Relaxed structures from a DFT study of these cases:
- isopropanol adsorbed on bare TiN(100)
- the reaction iPrOH → OiPr* + H* (by O-H scission, with the H going to the surface's N; iPrOH = isopropanol) on bare TiN(100)
- the reaction iPrOH → C3H7O* + H* (by C-H scission, with the H going to the surface's N; iPrOH = isopropanol) on bare TiN(100)
- the reaction iPrOH → C3H7O* + H* (by C-H scission, on the surface's metal atoms; iPrOH = isopropanol) on bare TiN(100)

They can include metastable forms and reference structures, such as a clean host or a free molecule. Learned potentials proposed many of the starting structures, and made any amorphous part.

A slab (C3H8N52OTi52), relaxed in r2SCAN+rVV10 with the first 52 atoms held:
116
Lattice="10.77 0 0 0 10.77 0 0 0 25" pbc="T T F"
N 0 0 6
Ti 2.071 0.414 6
N 4.142 0.828 6
Ti 6.214 1.243 6
N 8.285 1.657 6
Ti 10.356 2.071 6
N 1.657 2.485 6
Ti 3.728 2.9 6
N 5.799 3.314 6
Ti 7.87 3.728 6
N 9.942 4.142 6
Ti 1.243 4.557 6
N 3.314 4.971 6
Ti 5.385 5.385 6
N 7.456 5.799 6
Ti 9.527 6.214 6
N 0.828 6.628 6
Ti 2.9 7.042 6
N 4.971 7.456 6
Ti 7.042 7.87 6
N 9.113 8.285 6
Ti 0.414 8.699 6
N 2.485 9.113 6
Ti 4.557 9.527 6
N 6.628 9.942 6
Ti 8.699 10.356 6
Ti 0 0 8.112
N 2.071 0.414 8.112
Ti 4.142 0.828 8.112
N 6.214 1.243 8.112
Ti 8.285 1.657 8.112
N 10.356 2.071 8.112
Ti 1.657 2.485 8.112
N 3.728 2.9 8.112
Ti 5.799 3.314 8.112
N 7.87 3.728 8.112
Ti 9.942 4.142 8.112
N 1.243 4.557 8.112
Ti 3.314 4.971 8.112
N 5.385 5.385 8.112
Ti 7.456 5.799 8.112
N 9.527 6.214 8.112
Ti 0.828 6.628 8.112
N 2.9 7.042 8.112
Ti 4.971 7.456 8.112
N 7.042 7.87 8.112
Ti 9.113 8.285 8.112
N 0.414 8.699 8.112
Ti 2.485 9.113 8.112
N 4.557 9.527 8.112
Ti 6.628 9.942 8.112
N 8.699 10.356 8.112
Ti 2.072 0.414 10.226
N 4.143 0.828 10.24
Ti 6.214 1.243 10.226
N 8.286 1.655 10.241
Ti 10.356 2.069 10.224
N 1.656 2.485 10.24
Ti 3.728 2.899 10.226
N 5.8 3.314 10.24
Ti 7.871 3.73 10.223
N 9.941 4.145 10.245
Ti 1.243 4.555 10.227
N 3.313 4.971 10.239
Ti 5.384 5.385 10.226
N 7.457 5.8 10.241
Ti 9.526 6.228 10.241
N 0.827 6.627 10.241
Ti 2.895 7.042 10.225
N 4.973 7.456 10.241
Ti 7.056 7.873 10.232
N 9.114 8.285 10.245
Ti 0.401 8.696 10.228
N 2.483 9.113 10.241
Ti 4.56 9.527 10.222
N 6.629 9.941 10.24
Ti 8.702 10.34 10.239
N 0.001 10.769 10.242
Ti 0.005 0.002 12.237
Ti 4.141 0.828 12.236
Ti 8.285 1.657 12.234
Ti 1.658 2.485 12.236
Ti 5.798 3.31 12.235
Ti 9.943 4.134 12.238
Ti 3.316 4.969 12.235
Ti 7.446 5.792 12.23
Ti 0.837 6.629 12.234
Ti 4.965 7.456 12.233
Ti 2.488 9.114 12.233
Ti 6.621 9.945 12.232
Ti 9.115 8.306 12.312
N 2.073 0.415 12.392
N 6.212 1.243 12.394
N 10.357 2.073 12.395
N 3.728 2.899 12.393
N 7.869 3.726 12.391
N 1.245 4.555 12.391
N 5.384 5.384 12.394
N 9.53 6.2 12.409
N 2.9 7.041 12.393
N 7.031 7.868 12.379
N 0.428 8.703 12.369
N 4.557 9.528 12.394
N 8.697 10.365 12.395
H 9.236 7.06 14.465
O 9.189 8.026 14.557
H 7.181 8.307 14.941
H 8.437 10.453 15.033
C 8.132 8.376 15.486
C 8.385 9.805 15.91
H 7.961 6.376 16.289
H 9.329 9.878 16.454
C 8.133 7.397 16.64
H 7.578 10.154 16.556
H 9.089 7.429 17.168
H 7.338 7.643 17.346

A slab (C3H8N52OTi52), relaxed in r2SCAN+rVV10 with the first 52 atoms held:
116
Lattice="10.77 0 0 0 10.77 0 0 0 25" pbc="T T F"
N 0 0 6
Ti 2.071 0.414 6
N 4.142 0.828 6
Ti 6.214 1.243 6
N 8.285 1.657 6
Ti 10.356 2.071 6
N 1.657 2.485 6
Ti 3.728 2.9 6
N 5.799 3.314 6
Ti 7.87 3.728 6
N 9.942 4.142 6
Ti 1.243 4.557 6
N 3.314 4.971 6
Ti 5.385 5.385 6
N 7.456 5.799 6
Ti 9.527 6.214 6
N 0.828 6.628 6
Ti 2.9 7.042 6
N 4.971 7.456 6
Ti 7.042 7.87 6
N 9.113 8.285 6
Ti 0.414 8.699 6
N 2.485 9.113 6
Ti 4.557 9.527 6
N 6.628 9.942 6
Ti 8.699 10.356 6
Ti 0 0 8.112
N 2.071 0.414 8.112
Ti 4.142 0.828 8.112
N 6.214 1.243 8.112
Ti 8.285 1.657 8.112
N 10.356 2.071 8.112
Ti 1.657 2.485 8.112
N 3.728 2.9 8.112
Ti 5.799 3.314 8.112
N 7.87 3.728 8.112
Ti 9.942 4.142 8.112
N 1.243 4.557 8.112
Ti 3.314 4.971 8.112
N 5.385 5.385 8.112
Ti 7.456 5.799 8.112
N 9.527 6.214 8.112
Ti 0.828 6.628 8.112
N 2.9 7.042 8.112
Ti 4.971 7.456 8.112
N 7.042 7.87 8.112
Ti 9.113 8.285 8.112
N 0.414 8.699 8.112
Ti 2.485 9.113 8.112
N 4.557 9.527 8.112
Ti 6.628 9.942 8.112
N 8.699 10.356 8.112
N 0.001 0 10.239
Ti 2.074 0.398 10.238
N 4.142 0.827 10.241
Ti 6.214 1.243 10.226
N 8.285 1.656 10.24
Ti 10.357 2.072 10.226
N 1.658 2.482 10.243
Ti 3.727 2.897 10.224
N 5.798 3.313 10.241
Ti 7.87 3.728 10.226
N 9.942 4.142 10.24
Ti 1.244 4.559 10.224
N 3.313 4.974 10.245
Ti 5.384 5.383 10.227
N 7.455 5.799 10.24
Ti 9.527 6.213 10.227
N 0.829 6.629 10.239
Ti 2.898 7.057 10.241
N 4.97 7.456 10.241
Ti 7.038 7.87 10.223
N 9.115 8.285 10.241
Ti 0.428 8.701 10.231
N 2.486 9.113 10.242
Ti 4.543 9.525 10.228
N 6.625 9.941 10.241
Ti 8.701 10.356 10.223
Ti 10.763 0.002 12.231
Ti 4.146 0.831 12.236
Ti 8.283 1.657 12.236
Ti 1.658 2.484 12.237
Ti 5.8 3.314 12.236
Ti 9.942 4.139 12.235
Ti 3.315 4.963 12.238
Ti 7.458 5.798 12.236
Ti 0.822 6.622 12.229
Ti 4.979 7.456 12.234
Ti 9.106 8.285 12.231
Ti 6.629 9.943 12.233
Ti 2.488 9.128 12.309
N 2.069 0.422 12.398
N 6.215 1.243 12.392
N 10.354 2.072 12.393
N 3.729 2.901 12.395
N 7.871 3.728 12.393
N 1.241 4.555 12.392
N 5.387 5.383 12.392
N 9.527 6.213 12.397
N 2.902 7.031 12.411
N 7.042 7.87 12.393
N 0.401 8.697 12.375
N 4.57 9.53 12.369
N 8.698 10.356 12.395
O 2.521 8.962 14.545
H 2.6 8 14.62
H 0.847 10.09 14.794
H 0.198 7.736 15.099
C 1.472 9.444 15.422
C 0.644 8.286 15.932
H 2.72 0.293 16.08
H 1.26 7.604 16.526
C 2.108 10.273 16.517
H 10.604 8.647 16.569
H 1.338 10.735 17.139
H 2.743 9.651 17.151

A slab (C3H8N52OTi52), relaxed in r2SCAN+rVV10 with the first 52 atoms held:
116
Lattice="10.77 0 0 0 10.77 0 0 0 25" pbc="T T F"
N 0 0 6
Ti 2.071 0.414 6
N 4.142 0.828 6
Ti 6.214 1.243 6
N 8.285 1.657 6
Ti 10.356 2.071 6
N 1.657 2.485 6
Ti 3.728 2.9 6
N 5.799 3.314 6
Ti 7.87 3.728 6
N 9.942 4.142 6
Ti 1.243 4.557 6
N 3.314 4.971 6
Ti 5.385 5.385 6
N 7.456 5.799 6
Ti 9.527 6.214 6
N 0.828 6.628 6
Ti 2.9 7.042 6
N 4.971 7.456 6
Ti 7.042 7.87 6
N 9.113 8.285 6
Ti 0.414 8.699 6
N 2.485 9.113 6
Ti 4.557 9.527 6
N 6.628 9.942 6
Ti 8.699 10.356 6
Ti 0 0 8.112
N 2.071 0.414 8.112
Ti 4.142 0.828 8.112
N 6.214 1.243 8.112
Ti 8.285 1.657 8.112
N 10.356 2.071 8.112
Ti 1.657 2.485 8.112
N 3.728 2.9 8.112
Ti 5.799 3.314 8.112
N 7.87 3.728 8.112
Ti 9.942 4.142 8.112
N 1.243 4.557 8.112
Ti 3.314 4.971 8.112
N 5.385 5.385 8.112
Ti 7.456 5.799 8.112
N 9.527 6.214 8.112
Ti 0.828 6.628 8.112
N 2.9 7.042 8.112
Ti 4.971 7.456 8.112
N 7.042 7.87 8.112
Ti 9.113 8.285 8.112
N 0.414 8.699 8.112
Ti 2.485 9.113 8.112
N 4.557 9.527 8.112
Ti 6.628 9.942 8.112
N 8.699 10.356 8.112
Ti 2.073 0.413 10.226
N 4.143 0.828 10.24
Ti 6.214 1.244 10.226
N 8.285 1.655 10.241
Ti 10.356 2.068 10.224
N 1.657 2.485 10.24
Ti 3.728 2.901 10.226
N 5.8 3.315 10.24
Ti 7.871 3.732 10.224
N 9.941 4.145 10.241
Ti 1.242 4.556 10.226
N 3.314 4.972 10.24
Ti 5.384 5.386 10.226
N 7.456 5.8 10.242
Ti 9.525 6.227 10.228
N 0.827 6.628 10.241
Ti 2.898 7.042 10.225
N 4.974 7.457 10.242
Ti 7.058 7.873 10.237
N 9.113 8.284 10.243
Ti 0.4 8.696 10.241
N 2.483 9.112 10.245
Ti 4.558 9.526 10.223
N 6.628 9.942 10.239
Ti 8.701 10.342 10.231
N 0 10.769 10.239
Ti 0.004 0.007 12.229
Ti 4.141 0.831 12.236
Ti 8.283 1.662 12.232
Ti 1.657 2.487 12.236
Ti 5.8 3.314 12.236
Ti 9.942 4.139 12.234
Ti 3.316 4.971 12.236
Ti 7.457 5.796 12.237
Ti 0.831 6.62 12.233
Ti 4.973 7.455 12.236
Ti 2.493 9.113 12.238
Ti 6.621 9.947 12.231
Ti 9.101 8.28 12.31
N 2.072 0.416 12.393
N 6.213 1.245 12.395
N 10.356 2.07 12.397
N 3.728 2.9 12.393
N 7.87 3.728 12.393
N 1.244 4.556 12.393
N 5.384 5.384 12.394
N 9.531 6.2 12.369
N 2.902 7.04 12.393
N 7.033 7.869 12.398
N 0.425 8.701 12.41
N 4.555 9.529 12.395
N 8.695 10.368 12.375
O 9.269 8.298 14.543
H 10.2 8.539 14.641
H 7.586 9.387 14.852
H 9.505 0.154 15.03
C 8.456 9.088 15.448
C 9.215 10.318 15.892
H 7.509 7.313 16.199
H 8.596 0.165 16.546
H 10.112 10.036 16.451
C 8.006 8.202 16.589
H 8.862 7.886 17.19
H 7.307 8.737 17.235

A slab (C3H8N52OTi52), relaxed in r2SCAN+rVV10 with the first 52 atoms held:
116
Lattice="10.77 0 0 0 10.77 0 0 0 25" pbc="T T F"
N 0 0 6
Ti 2.071 0.414 6
N 4.142 0.828 6
Ti 6.214 1.243 6
N 8.285 1.657 6
Ti 10.356 2.071 6
N 1.657 2.485 6
Ti 3.728 2.9 6
N 5.799 3.314 6
Ti 7.87 3.728 6
N 9.942 4.142 6
Ti 1.243 4.557 6
N 3.314 4.971 6
Ti 5.385 5.385 6
N 7.456 5.799 6
Ti 9.527 6.214 6
N 0.828 6.628 6
Ti 2.9 7.042 6
N 4.971 7.456 6
Ti 7.042 7.87 6
N 9.113 8.285 6
Ti 0.414 8.699 6
N 2.485 9.113 6
Ti 4.557 9.527 6
N 6.628 9.942 6
Ti 8.699 10.356 6
Ti 0 0 8.112
N 2.071 0.414 8.112
Ti 4.142 0.828 8.112
N 6.214 1.243 8.112
Ti 8.285 1.657 8.112
N 10.356 2.071 8.112
Ti 1.657 2.485 8.112
N 3.728 2.9 8.112
Ti 5.799 3.314 8.112
N 7.87 3.728 8.112
Ti 9.942 4.142 8.112
N 1.243 4.557 8.112
Ti 3.314 4.971 8.112
N 5.385 5.385 8.112
Ti 7.456 5.799 8.112
N 9.527 6.214 8.112
Ti 0.828 6.628 8.112
N 2.9 7.042 8.112
Ti 4.971 7.456 8.112
N 7.042 7.87 8.112
Ti 9.113 8.285 8.112
N 0.414 8.699 8.112
Ti 2.485 9.113 8.112
N 4.557 9.527 8.112
Ti 6.628 9.942 8.112
N 8.699 10.356 8.112
N 0 0 10.242
Ti 2.073 0.413 10.226
N 4.143 0.828 10.24
Ti 6.214 1.243 10.226
N 8.286 1.654 10.241
Ti 10.356 2.07 10.223
N 1.657 2.484 10.24
Ti 3.728 2.899 10.225
N 5.8 3.314 10.24
Ti 7.871 3.73 10.223
N 9.94 4.146 10.245
Ti 1.241 4.555 10.227
N 3.313 4.971 10.24
Ti 5.385 5.385 10.226
N 7.456 5.8 10.24
Ti 9.526 6.229 10.242
N 0.828 6.628 10.241
Ti 2.897 7.043 10.224
N 4.973 7.457 10.241
Ti 7.056 7.873 10.232
N 9.113 8.285 10.246
Ti 0.4 8.696 10.229
N 2.482 9.112 10.241
Ti 4.558 9.528 10.223
N 6.628 9.942 10.239
Ti 8.701 10.341 10.238
Ti 0.006 0.005 12.237
Ti 4.141 0.829 12.236
Ti 8.284 1.655 12.234
Ti 1.659 2.486 12.236
Ti 5.799 3.31 12.235
Ti 9.943 4.131 12.238
Ti 3.317 4.969 12.235
Ti 7.447 5.791 12.229
Ti 0.838 6.626 12.233
Ti 4.964 7.456 12.232
Ti 2.487 9.114 12.234
Ti 6.618 9.945 12.232
Ti 9.111 8.312 12.313
N 2.072 0.415 12.392
N 6.211 1.244 12.393
N 10.357 2.073 12.395
N 3.728 2.899 12.393
N 7.869 3.726 12.392
N 1.244 4.555 12.391
N 5.385 5.384 12.394
N 9.531 6.199 12.409
N 2.9 7.041 12.392
N 7.03 7.869 12.378
N 0.427 8.703 12.371
N 4.556 9.527 12.394
N 8.697 10.366 12.395
H 9.325 7.052 14.424
O 9.195 8.007 14.562
H 7.166 7.979 14.943
H 8.072 10.298 14.983
C 8.094 8.207 15.484
C 8.114 9.666 15.874
H 8.249 6.225 16.334
H 9.032 9.902 16.417
H 7.259 9.898 16.51
C 8.249 7.269 16.662
H 9.183 7.469 17.19
H 7.419 7.397 17.359

A slab (C3H8N52OTi52), relaxed in r2SCAN+rVV10 with the first 52 atoms held:
116
Lattice="10.77 0 0 0 10.77 0 0 0 25" pbc="T T F"
N 0 0 6
Ti 2.071 0.414 6
N 4.142 0.828 6
Ti 6.214 1.243 6
N 8.285 1.657 6
Ti 10.356 2.071 6
N 1.657 2.485 6
Ti 3.728 2.9 6
N 5.799 3.314 6
Ti 7.87 3.728 6
N 9.942 4.142 6
Ti 1.243 4.557 6
N 3.314 4.971 6
Ti 5.385 5.385 6
N 7.456 5.799 6
Ti 9.527 6.214 6
N 0.828 6.628 6
Ti 2.9 7.042 6
N 4.971 7.456 6
Ti 7.042 7.87 6
N 9.113 8.285 6
Ti 0.414 8.699 6
N 2.485 9.113 6
Ti 4.557 9.527 6
N 6.628 9.942 6
Ti 8.699 10.356 6
Ti 0 0 8.112
N 2.071 0.414 8.112
Ti 4.142 0.828 8.112
N 6.214 1.243 8.112
Ti 8.285 1.657 8.112
N 10.356 2.071 8.112
Ti 1.657 2.485 8.112
N 3.728 2.9 8.112
Ti 5.799 3.314 8.112
N 7.87 3.728 8.112
Ti 9.942 4.142 8.112
N 1.243 4.557 8.112
Ti 3.314 4.971 8.112
N 5.385 5.385 8.112
Ti 7.456 5.799 8.112
N 9.527 6.214 8.112
Ti 0.828 6.628 8.112
N 2.9 7.042 8.112
Ti 4.971 7.456 8.112
N 7.042 7.87 8.112
Ti 9.113 8.285 8.112
N 0.414 8.699 8.112
Ti 2.485 9.113 8.112
N 4.557 9.527 8.112
Ti 6.628 9.942 8.112
N 8.699 10.356 8.112
Ti 2.072 0.412 10.228
N 4.143 0.828 10.241
Ti 6.214 1.242 10.228
N 8.285 1.656 10.239
Ti 10.356 2.066 10.226
N 1.657 2.484 10.24
Ti 3.729 2.9 10.226
N 5.8 3.315 10.24
Ti 7.87 3.732 10.222
N 9.941 4.145 10.242
Ti 1.243 4.556 10.225
N 3.314 4.971 10.24
Ti 5.385 5.386 10.225
N 7.456 5.801 10.242
Ti 9.525 6.228 10.23
N 0.827 6.628 10.241
Ti 2.897 7.043 10.224
N 4.973 7.457 10.241
Ti 7.057 7.874 10.238
N 9.113 8.285 10.247
Ti 0.4 8.697 10.243
N 2.483 9.111 10.246
Ti 4.559 9.527 10.224
N 6.628 9.942 10.238
Ti 8.7 10.343 10.232
N 0 10.769 10.238
Ti 0.005 0.007 12.232
Ti 4.142 0.831 12.237
Ti 8.282 1.663 12.228
Ti 1.658 2.488 12.235
Ti 5.799 3.314 12.236
Ti 9.942 4.139 12.234
Ti 3.317 4.971 12.235
Ti 7.459 5.795 12.237
Ti 0.831 6.617 12.23
Ti 4.974 7.454 12.234
Ti 2.497 9.112 12.238
Ti 6.62 9.943 12.235
Ti 9.087 8.292 12.313
N 2.073 0.415 12.395
N 6.213 1.246 12.396
N 10.356 2.071 12.396
N 3.729 2.9 12.393
N 7.87 3.729 12.391
N 1.244 4.556 12.393
N 5.384 5.383 12.392
N 9.53 6.202 12.373
N 2.902 7.039 12.391
N 7.032 7.868 12.393
N 0.428 8.699 12.409
N 4.555 9.527 12.396
N 8.696 10.37 12.368
H 10.35 8.353 14.476
O 9.386 8.291 14.576
H 9.637 0.23 14.847
H 7.326 10.143 14.755
H 6.949 8.496 15.324
C 7.499 9.41 15.551
C 8.979 9.128 15.685
C 9.817 10.391 15.738
H 0.115 10.159 15.799
H 7.115 9.834 16.48
H 9.556 0.216 16.615
H 9.149 8.538 16.595

A slab (C3H8N52OTi52), relaxed in r2SCAN+rVV10 with the first 52 atoms held:
116
Lattice="10.77 0 0 0 10.77 0 0 0 25" pbc="T T F"
N 0 0 6
Ti 2.071 0.414 6
N 4.142 0.828 6
Ti 6.214 1.243 6
N 8.285 1.657 6
Ti 10.356 2.071 6
N 1.657 2.485 6
Ti 3.728 2.9 6
N 5.799 3.314 6
Ti 7.87 3.728 6
N 9.942 4.142 6
Ti 1.243 4.557 6
N 3.314 4.971 6
Ti 5.385 5.385 6
N 7.456 5.799 6
Ti 9.527 6.214 6
N 0.828 6.628 6
Ti 2.9 7.042 6
N 4.971 7.456 6
Ti 7.042 7.87 6
N 9.113 8.285 6
Ti 0.414 8.699 6
N 2.485 9.113 6
Ti 4.557 9.527 6
N 6.628 9.942 6
Ti 8.699 10.356 6
Ti 0 0 8.112
N 2.071 0.414 8.112
Ti 4.142 0.828 8.112
N 6.214 1.243 8.112
Ti 8.285 1.657 8.112
N 10.356 2.071 8.112
Ti 1.657 2.485 8.112
N 3.728 2.9 8.112
Ti 5.799 3.314 8.112
N 7.87 3.728 8.112
Ti 9.942 4.142 8.112
N 1.243 4.557 8.112
Ti 3.314 4.971 8.112
N 5.385 5.385 8.112
Ti 7.456 5.799 8.112
N 9.527 6.214 8.112
Ti 0.828 6.628 8.112
N 2.9 7.042 8.112
Ti 4.971 7.456 8.112
N 7.042 7.87 8.112
Ti 9.113 8.285 8.112
N 0.414 8.699 8.112
Ti 2.485 9.113 8.112
N 4.557 9.527 8.112
Ti 6.628 9.942 8.112
N 8.699 10.356 8.112
N 0 0 10.236
Ti 2.069 0.415 10.22
N 4.141 0.827 10.236
Ti 6.214 1.237 10.23
N 8.286 1.655 10.238
Ti 10.358 2.065 10.22
N 1.655 2.484 10.235
Ti 3.724 2.899 10.219
N 5.798 3.313 10.236
Ti 7.869 3.739 10.229
N 9.941 4.146 10.238
Ti 1.243 4.554 10.22
N 3.314 4.97 10.236
Ti 5.386 5.393 10.227
N 7.455 5.803 10.241
Ti 9.518 6.239 10.221
N 0.828 6.626 10.239
Ti 2.901 7.043 10.231
N 4.977 7.459 10.241
Ti 7.066 7.875 10.214
Ti 0.388 8.694 10.225
N 2.479 9.112 10.235
Ti 4.563 9.523 10.227
N 6.631 9.94 10.24
Ti 8.705 10.327 10.224
N 9.111 8.283 10.285
Ti 10.768 0.028 12.237
Ti 4.125 0.829 12.231
Ti 8.291 1.687 12.227
Ti 1.658 2.485 12.232
Ti 5.788 3.294 12.233
Ti 9.96 4.13 12.227
Ti 3.311 4.954 12.232
Ti 7.467 5.706 12.229
Ti 0.85 6.606 12.236
Ti 4.875 7.444 12.229
Ti 2.473 9.124 12.223
Ti 6.615 10.034 12.228
N 9.534 6.196 12.341
N 8.695 10.376 12.337
N 2.073 0.42 12.387
N 6.211 1.247 12.405
N 10.36 2.073 12.391
N 3.724 2.898 12.388
N 7.874 3.726 12.404
N 1.244 4.549 12.39
N 5.381 5.381 12.388
N 2.894 7.036 12.406
N 0.432 8.704 12.377
N 4.553 9.529 12.39
N 6.991 7.859 12.528
Ti 9.25 8.302 12.513
H 7.168 7.9 13.543
O 9.062 8.29 14.385
H 0.385 10.076 14.727
H 0.901 7.638 14.872
H 9.578 10.696 15.289
C 9.829 8.56 15.525
C 10.379 9.985 15.499
H 10.528 6.52 15.651
C 0.172 7.529 15.683
H 9.163 8.476 16.398
H 0.072 10.249 16.453
H 0.704 7.659 16.629

A slab (C3H8N52OTi52), relaxed in r2SCAN+rVV10 with the first 52 atoms held:
116
Lattice="10.77 0 0 0 10.77 0 0 0 25" pbc="T T F"
N 0 0 6
Ti 2.071 0.414 6
N 4.142 0.828 6
Ti 6.214 1.243 6
N 8.285 1.657 6
Ti 10.356 2.071 6
N 1.657 2.485 6
Ti 3.728 2.9 6
N 5.799 3.314 6
Ti 7.87 3.728 6
N 9.942 4.142 6
Ti 1.243 4.557 6
N 3.314 4.971 6
Ti 5.385 5.385 6
N 7.456 5.799 6
Ti 9.527 6.214 6
N 0.828 6.628 6
Ti 2.9 7.042 6
N 4.971 7.456 6
Ti 7.042 7.87 6
N 9.113 8.285 6
Ti 0.414 8.699 6
N 2.485 9.113 6
Ti 4.557 9.527 6
N 6.628 9.942 6
Ti 8.699 10.356 6
Ti 0 0 8.112
N 2.071 0.414 8.112
Ti 4.142 0.828 8.112
N 6.214 1.243 8.112
Ti 8.285 1.657 8.112
N 10.356 2.071 8.112
Ti 1.657 2.485 8.112
N 3.728 2.9 8.112
Ti 5.799 3.314 8.112
N 7.87 3.728 8.112
Ti 9.942 4.142 8.112
N 1.243 4.557 8.112
Ti 3.314 4.971 8.112
N 5.385 5.385 8.112
Ti 7.456 5.799 8.112
N 9.527 6.214 8.112
Ti 0.828 6.628 8.112
N 2.9 7.042 8.112
Ti 4.971 7.456 8.112
N 7.042 7.87 8.112
Ti 9.113 8.285 8.112
N 0.414 8.699 8.112
Ti 2.485 9.113 8.112
N 4.557 9.527 8.112
Ti 6.628 9.942 8.112
N 8.699 10.356 8.112
N 10.768 -0.001 10.243
Ti 2.069 0.408 10.226
N 4.141 0.83 10.239
Ti 6.214 1.253 10.227
N 8.283 1.666 10.245
Ti 10.348 2.101 10.226
N 1.654 2.488 10.24
Ti 3.726 2.902 10.229
N 5.806 3.319 10.247
Ti 7.891 3.764 10.236
Ti 1.208 4.569 10.228
N 3.314 4.97 10.243
Ti 5.418 5.389 10.224
N 7.46 5.8 10.241
Ti 9.514 6.183 10.244
Ti 2.89 7.036 10.233
N 4.97 7.454 10.243
Ti 7.049 7.84 10.225
N 9.114 8.278 10.243
Ti 0.417 8.671 10.237
N 2.485 9.108 10.243
Ti 4.556 9.527 10.229
N 6.629 9.938 10.239
Ti 8.699 10.358 10.223
N 9.941 4.143 10.255
N 0.822 6.623 10.255
Ti 4.143 0.829 12.235
Ti 8.286 1.656 12.237
Ti 1.66 2.48 12.229
Ti 5.797 3.316 12.242
Ti 3.321 4.969 12.226
Ti 4.971 7.456 12.239
Ti 9.103 8.296 12.229
Ti 2.481 9.108 12.241
Ti 6.626 9.949 12.229
Ti 10.769 10.762 12.23
N 1.265 4.545 12.325
N 9.513 6.224 12.339
Ti 0.84 6.62 12.339
N 2.07 0.412 12.387
N 6.212 1.245 12.389
N 10.36 2.058 12.363
N 3.728 2.899 12.392
N 7.871 3.72 12.38
N 5.376 5.383 12.359
N 2.908 7.038 12.385
N 7.035 7.891 12.352
N 0.407 8.703 12.391
N 4.556 9.529 12.388
N 8.696 10.358 12.387
Ti 9.948 4.138 12.484
Ti 7.446 5.811 12.46
H 7.418 5.906 14.222
O 0.581 6.454 14.518
H 10.454 6.795 14.641
C 10.226 4.257 14.655
H 1.546 4.713 14.909
H 10.384 3.239 15.035
H 9.264 4.605 15.057
C 0.571 5.126 15.184
C 0.529 5.391 16.677
H 10.352 5.864 16.95
H 1.353 6.034 16.995
H 0.592 4.446 17.219
